Relaxed surfaces of Be5TeO4 (C2221)

Miller indices refer to the conventional cell with roughly a = 3.8 Å, b = 28.6 Å, c = 3.8 Å. A slab's termination, or an adsorbate's site, needn't be the most stable one. Unless it was free, the lattice is the bulk crystal's, which may come from another functional.

A (010) slab (10 Be, 8 O and 2 Te atoms), relaxed in r2SCAN:
20
Lattice="3.8442 0 0 0 3.8449 0 0 0 25.5885" pbc="T T F"
Te 2.883 0 7.133
Be 1.997 0.887 9.028
Be 3.77 2.958 9.028
O 0.961 0 9.975
O 2.883 1.922 9.974
Be 0.004 0.965 10.917
Be 1.918 2.879 10.917
O 2.883 0 11.854
O 0.961 1.922 11.858
Be 1.922 0.96 12.794
Be 0 2.885 12.794
O 0.961 0 13.735
O 2.883 1.922 13.731
Be 3.84 0.965 14.671
Be 1.926 2.879 14.671
O 2.883 0 15.614
O 0.961 1.922 15.614
Be 1.848 0.887 16.56
Be 0.075 2.958 16.56
Te 0.961 0 18.455
